Relaxed structures from a DFT study of CH2CC adsorbed on Al-terminated Al3Ta(110)

They can include metastable forms and reference structures, such as a clean host or a free molecule. Learned potentials proposed many of the starting structures, and made any amorphous part.

A slab (Al66C3H2Ta18), relaxed in rev-vdW-DF2 with the first 48 atoms held:
89
Lattice="10.8783 0 0 -2.7196 12.8247 0 0 0 25" pbc="T T F"
Al 1.36 2.138 6
Al 4.079 2.138 6
Al 6.799 2.138 6
Al 9.518 2.138 6
Al -1.36 6.412 6
Al 1.36 6.412 6
Al 4.079 6.412 6
Al 6.799 6.412 6
Al -1.36 10.687 6
Al 1.36 10.687 6
Al 4.079 10.687 6
Al 6.799 10.687 6
Al 0 0 7.36
Ta 2.72 0 7.36
Al 5.439 0 7.36
Ta 8.159 0 7.36
Ta 0 4.275 7.36
Al 2.72 4.275 7.36
Ta 5.439 4.275 7.36
Al 8.159 4.275 7.36
Al 0 8.55 7.36
Ta 2.72 8.55 7.36
Al 5.439 8.55 7.36
Ta 8.159 8.55 7.36
Al 1.36 2.138 8.72
Al 4.079 2.138 8.72
Al 6.799 2.138 8.72
Al 9.518 2.138 8.72
Al -1.36 6.412 8.72
Al 1.36 6.412 8.72
Al 4.079 6.412 8.72
Al 6.799 6.412 8.72
Al -1.36 10.687 8.72
Al 1.36 10.687 8.72
Al 4.079 10.687 8.72
Al 6.799 10.687 8.72
Ta 0 0 10.079
Al 2.72 0 10.079
Ta 5.439 0 10.079
Al 8.159 0 10.079
Al 0 4.275 10.079
Ta 2.72 4.275 10.079
Al 5.439 4.275 10.079
Ta 8.159 4.275 10.079
Ta 0 8.55 10.079
Al 2.72 8.55 10.079
Ta 5.439 8.55 10.079
Al 8.159 8.55 10.079
Al 1.356 2.145 11.408
Al 4.084 2.146 11.41
Al 6.805 2.133 11.442
Al -1.358 6.413 11.416
Al 1.361 6.413 11.413
Al 4.083 6.416 11.418
Al 6.8 6.416 11.421
Al -1.364 10.682 11.405
Al 1.356 10.685 11.408
Al 4.077 10.693 11.368
Al 6.8 10.691 11.448
Al 9.514 2.129 11.451
Ta 0.002 4.274 12.79
Ta 5.448 4.274 12.798
Ta 2.723 8.552 12.794
Ta 8.167 8.557 12.809
Ta -0.006 12.818 12.751
Ta 5.403 12.811 12.82
Al 0.018 0.009 12.935
Al 5.383 0.04 12.933
Al 2.724 4.28 13.008
Al 8.162 4.261 12.988
Al 0.006 8.548 13.009
Al 5.452 8.608 13.063
Al 1.396 2.12 14.045
Al -1.329 10.696 14.032
Al 1.334 10.704 14.045
Al 3.995 10.725 13.955
Al 4.052 2.126 14.054
Al 6.71 2.141 14.141
Al -1.358 6.418 14.058
Al 1.356 6.407 14.05
Al 4.093 6.418 14.052
Al 6.798 6.424 14.064
Al 9.641 2.172 14.155
Al 6.879 10.755 14.192
C 8.205 1.077 14.943
C 5.49 12.561 15.141
C 5.987 11.587 16.034
H 5.466 10.62 16.117
H 6.423 11.919 16.985

A slab (Al66C3H2Ta18), relaxed in rev-vdW-DF2 with the first 48 atoms held:
89
Lattice="10.8783 0 0 -2.7196 12.8247 0 0 0 25" pbc="T T F"
Al 1.36 2.138 6
Al 4.079 2.138 6
Al 6.799 2.138 6
Al 9.518 2.138 6
Al -1.36 6.412 6
Al 1.36 6.412 6
Al 4.079 6.412 6
Al 6.799 6.412 6
Al -1.36 10.687 6
Al 1.36 10.687 6
Al 4.079 10.687 6
Al 6.799 10.687 6
Al 0 0 7.36
Ta 2.72 0 7.36
Al 5.439 0 7.36
Ta 8.159 0 7.36
Ta 0 4.275 7.36
Al 2.72 4.275 7.36
Ta 5.439 4.275 7.36
Al 8.159 4.275 7.36
Al 0 8.55 7.36
Ta 2.72 8.55 7.36
Al 5.439 8.55 7.36
Ta 8.159 8.55 7.36
Al 1.36 2.138 8.72
Al 4.079 2.138 8.72
Al 6.799 2.138 8.72
Al 9.518 2.138 8.72
Al -1.36 6.412 8.72
Al 1.36 6.412 8.72
Al 4.079 6.412 8.72
Al 6.799 6.412 8.72
Al -1.36 10.687 8.72
Al 1.36 10.687 8.72
Al 4.079 10.687 8.72
Al 6.799 10.687 8.72
Ta 0 0 10.079
Al 2.72 0 10.079
Ta 5.439 0 10.079
Al 8.159 0 10.079
Al 0 4.275 10.079
Ta 2.72 4.275 10.079
Al 5.439 4.275 10.079
Ta 8.159 4.275 10.079
Ta 0 8.55 10.079
Al 2.72 8.55 10.079
Ta 5.439 8.55 10.079
Al 8.159 8.55 10.079
Al 1.361 2.14 11.409
Al 4.079 2.141 11.41
Al 6.796 2.132 11.396
Al 9.523 2.133 11.396
Al 1.36 6.408 11.415
Al 4.079 6.412 11.413
Al 6.8 6.412 11.418
Al 9.519 6.406 11.418
Al -1.364 10.68 11.408
Al 1.364 10.679 11.407
Al 4.085 10.696 11.454
Al 6.797 10.695 11.452
Ta 2.724 0.008 12.753
Ta 8.161 0.01 12.837
Ta 0.003 4.268 12.798
Ta 5.44 4.275 12.808
Ta 2.722 8.552 12.79
Ta 8.158 8.551 12.791
Al -2.681 12.796 12.941
Al 2.687 12.797 12.94
Al 2.72 4.273 13.013
Al 0.001 8.544 13.004
Al 5.442 8.56 12.974
Al 8.162 4.237 13.065
Al 1.382 2.123 14.044
Al 4.061 2.123 14.043
Al 6.751 2.088 14.031
Al 9.576 2.09 14.026
Al -1.319 10.699 14.047
Al 1.325 10.698 14.046
Al 1.366 6.415 14.051
Al 4.075 6.412 14.058
Al 6.812 6.408 14.062
Al 9.513 6.41 14.055
Al 3.961 10.65 14.164
Al 6.92 10.655 14.162
C 5.438 11.688 14.925
C 8.157 0.216 15.193
H 8.151 2.167 16.155
C 8.146 1.073 16.255
H 8.135 0.694 17.283

A slab (Al66C3H2Ta18), relaxed in rev-vdW-DF2 with the first 48 atoms held:
89
Lattice="10.8783 0 0 -2.7196 12.8247 0 0 0 25" pbc="T T F"
Al 1.36 2.138 6
Al 4.079 2.138 6
Al 6.799 2.138 6
Al 9.518 2.138 6
Al -1.36 6.412 6
Al 1.36 6.412 6
Al 4.079 6.412 6
Al 6.799 6.412 6
Al -1.36 10.687 6
Al 1.36 10.687 6
Al 4.079 10.687 6
Al 6.799 10.687 6
Al 0 0 7.36
Ta 2.72 0 7.36
Al 5.439 0 7.36
Ta 8.159 0 7.36
Ta 0 4.275 7.36
Al 2.72 4.275 7.36
Ta 5.439 4.275 7.36
Al 8.159 4.275 7.36
Al 0 8.55 7.36
Ta 2.72 8.55 7.36
Al 5.439 8.55 7.36
Ta 8.159 8.55 7.36
Al 1.36 2.138 8.72
Al 4.079 2.138 8.72
Al 6.799 2.138 8.72
Al 9.518 2.138 8.72
Al -1.36 6.412 8.72
Al 1.36 6.412 8.72
Al 4.079 6.412 8.72
Al 6.799 6.412 8.72
Al -1.36 10.687 8.72
Al 1.36 10.687 8.72
Al 4.079 10.687 8.72
Al 6.799 10.687 8.72
Ta 0 0 10.079
Al 2.72 0 10.079
Ta 5.439 0 10.079
Al 8.159 0 10.079
Al 0 4.275 10.079
Ta 2.72 4.275 10.079
Al 5.439 4.275 10.079
Ta 8.159 4.275 10.079
Ta 0 8.55 10.079
Al 2.72 8.55 10.079
Ta 5.439 8.55 10.079
Al 8.159 8.55 10.079
Al 1.354 2.142 11.442
Al 4.075 2.13 11.41
Al 6.803 2.13 11.408
Al 1.363 6.407 11.368
Al 4.083 6.415 11.408
Al 6.804 6.418 11.405
Al 9.518 6.408 11.448
Al -1.361 10.683 11.421
Al 1.356 10.684 11.418
Al 4.078 10.687 11.413
Al 6.797 10.686 11.416
Al 9.523 2.146 11.451
Ta 2.711 0 12.798
Ta 8.157 0.001 12.79
Ta 0.036 4.288 12.82
Ta 5.446 4.281 12.751
Ta 2.717 8.547 12.794
Ta 8.152 8.542 12.809
Al 2.776 4.235 12.934
Al 8.141 4.266 12.934
Al -0.003 0.014 12.988
Al 5.434 8.552 13.009
Al 2.715 12.82 13.008
Al -0.013 8.492 13.063
Al 6.764 2.155 14.045
Al 1.444 6.374 13.956
Al 4.106 6.396 14.045
Al 6.769 6.403 14.031
Al 1.45 2.134 14.14
Al 4.108 2.149 14.054
Al -1.358 10.675 14.064
Al 1.347 10.681 14.052
Al 4.084 10.693 14.05
Al 6.798 10.681 14.058
Al 9.397 2.102 14.155
Al 9.44 6.344 14.193
C -0.045 3.197 14.944
C -0.05 4.537 15.143
C -0.55 5.513 16.033
H -0.027 6.48 16.117
H -0.986 5.186 16.986

A slab (Al66C3H2Ta18), relaxed in rev-vdW-DF2 with the first 48 atoms held:
89
Lattice="10.8783 0 0 -2.7196 12.8247 0 0 0 25" pbc="T T F"
Al 1.36 2.138 6
Al 4.079 2.138 6
Al 6.799 2.138 6
Al 9.518 2.138 6
Al -1.36 6.412 6
Al 1.36 6.412 6
Al 4.079 6.412 6
Al 6.799 6.412 6
Al -1.36 10.687 6
Al 1.36 10.687 6
Al 4.079 10.687 6
Al 6.799 10.687 6
Al 0 0 7.36
Ta 2.72 0 7.36
Al 5.439 0 7.36
Ta 8.159 0 7.36
Ta 0 4.275 7.36
Al 2.72 4.275 7.36
Ta 5.439 4.275 7.36
Al 8.159 4.275 7.36
Al 0 8.55 7.36
Ta 2.72 8.55 7.36
Al 5.439 8.55 7.36
Ta 8.159 8.55 7.36
Al 1.36 2.138 8.72
Al 4.079 2.138 8.72
Al 6.799 2.138 8.72
Al 9.518 2.138 8.72
Al -1.36 6.412 8.72
Al 1.36 6.412 8.72
Al 4.079 6.412 8.72
Al 6.799 6.412 8.72
Al -1.36 10.687 8.72
Al 1.36 10.687 8.72
Al 4.079 10.687 8.72
Al 6.799 10.687 8.72
Ta 0 0 10.079
Al 2.72 0 10.079
Ta 5.439 0 10.079
Al 8.159 0 10.079
Al 0 4.275 10.079
Ta 2.72 4.275 10.079
Al 5.439 4.275 10.079
Ta 8.159 4.275 10.079
Ta 0 8.55 10.079
Al 2.72 8.55 10.079
Ta 5.439 8.55 10.079
Al 8.159 8.55 10.079
Al 1.36 2.136 11.409
Al 4.08 2.135 11.412
Al 6.81 2.123 11.398
Al 9.524 2.135 11.415
Al -1.352 6.411 11.414
Al 1.379 6.416 11.435
Al 6.787 6.402 11.398
Al -1.374 10.69 11.416
Al 1.339 10.706 11.41
Al 4.076 10.696 11.406
Al 6.788 10.683 11.413
Al 4.084 6.421 11.539
Ta 2.713 0.013 12.796
Ta 5.475 4.241 12.766
Ta 0.02 4.278 12.776
Ta 8.112 8.547 12.797
Ta 2.677 8.579 12.804
Ta 5.441 12.82 12.786
Al 2.725 4.283 12.882
Al 5.439 0.004 13.006
Al 10.876 0.007 13.012
Al 8.194 4.264 12.98
Al 5.4 8.517 12.996
Al -0.049 8.557 13.015
Al 6.834 2.123 14.027
Al 6.807 6.385 14.017
Al 1.339 10.703 14.048
Al 4.063 10.714 14.049
Al 4.094 2.115 14.064
Al 9.538 2.141 14.055
Al 1.366 2.154 14.061
Al 1.262 6.363 14.132
Al 9.48 6.415 14.061
Al -1.383 10.699 14.061
Al 6.781 10.691 14.052
C 3 7.504 14.561
Al 4.436 5.164 14.937
C 2.801 6.653 15.534
C 3.469 5.828 16.548
H 2.815 5.145 17.098
H 4.112 6.405 17.23

A slab (Al66C3H2Ta18), relaxed in rev-vdW-DF2 with the first 48 atoms held:
89
Lattice="10.8783 0 0 -2.7196 12.8247 0 0 0 25" pbc="T T F"
Al 1.36 2.138 6
Al 4.079 2.138 6
Al 6.799 2.138 6
Al 9.518 2.138 6
Al -1.36 6.412 6
Al 1.36 6.412 6
Al 4.079 6.412 6
Al 6.799 6.412 6
Al -1.36 10.687 6
Al 1.36 10.687 6
Al 4.079 10.687 6
Al 6.799 10.687 6
Al 0 0 7.36
Ta 2.72 0 7.36
Al 5.439 0 7.36
Ta 8.159 0 7.36
Ta 0 4.275 7.36
Al 2.72 4.275 7.36
Ta 5.439 4.275 7.36
Al 8.159 4.275 7.36
Al 0 8.55 7.36
Ta 2.72 8.55 7.36
Al 5.439 8.55 7.36
Ta 8.159 8.55 7.36
Al 1.36 2.138 8.72
Al 4.079 2.138 8.72
Al 6.799 2.138 8.72
Al 9.518 2.138 8.72
Al -1.36 6.412 8.72
Al 1.36 6.412 8.72
Al 4.079 6.412 8.72
Al 6.799 6.412 8.72
Al -1.36 10.687 8.72
Al 1.36 10.687 8.72
Al 4.079 10.687 8.72
Al 6.799 10.687 8.72
Ta 0 0 10.079
Al 2.72 0 10.079
Ta 5.439 0 10.079
Al 8.159 0 10.079
Al 0 4.275 10.079
Ta 2.72 4.275 10.079
Al 5.439 4.275 10.079
Ta 8.159 4.275 10.079
Ta 0 8.55 10.079
Al 2.72 8.55 10.079
Ta 5.439 8.55 10.079
Al 8.159 8.55 10.079
Al 1.359 2.131 11.418
Al 4.079 2.133 11.415
Al 6.798 2.137 11.413
Al 9.519 2.136 11.418
Al 1.355 6.404 11.408
Al 4.083 6.404 11.407
Al -1.355 10.682 11.396
Al 1.36 10.691 11.409
Al 4.078 10.691 11.41
Al 6.796 10.682 11.397
Al 6.804 6.42 11.454
Al 9.515 6.421 11.452
Ta 8.157 0.001 12.808
Ta -0.003 4.277 12.791
Ta 5.44 4.277 12.79
Ta 2.722 8.558 12.753
Ta 8.159 8.56 12.837
Ta 0.001 12.818 12.798
Al 0.037 8.521 12.941
Al 5.404 8.522 12.941
Al 2.718 4.27 13.004
Al 8.159 4.285 12.974
Al 2.718 12.823 13.013
Al 8.16 12.787 13.065
Al 1.398 6.425 14.047
Al 4.042 6.423 14.047
Al -1.305 10.64 14.025
Al 6.748 10.638 14.031
Al 1.378 10.673 14.044
Al 4.058 10.673 14.043
Al 1.351 2.135 14.055
Al 4.083 2.14 14.051
Al 6.792 2.137 14.058
Al 9.529 2.134 14.062
Al -1.241 6.38 14.163
Al 6.678 6.375 14.165
C 8.156 7.414 14.925
C 8.156 8.767 15.192
H 8.153 10.716 16.16
C 8.145 9.622 16.255
H 8.134 9.241 17.282
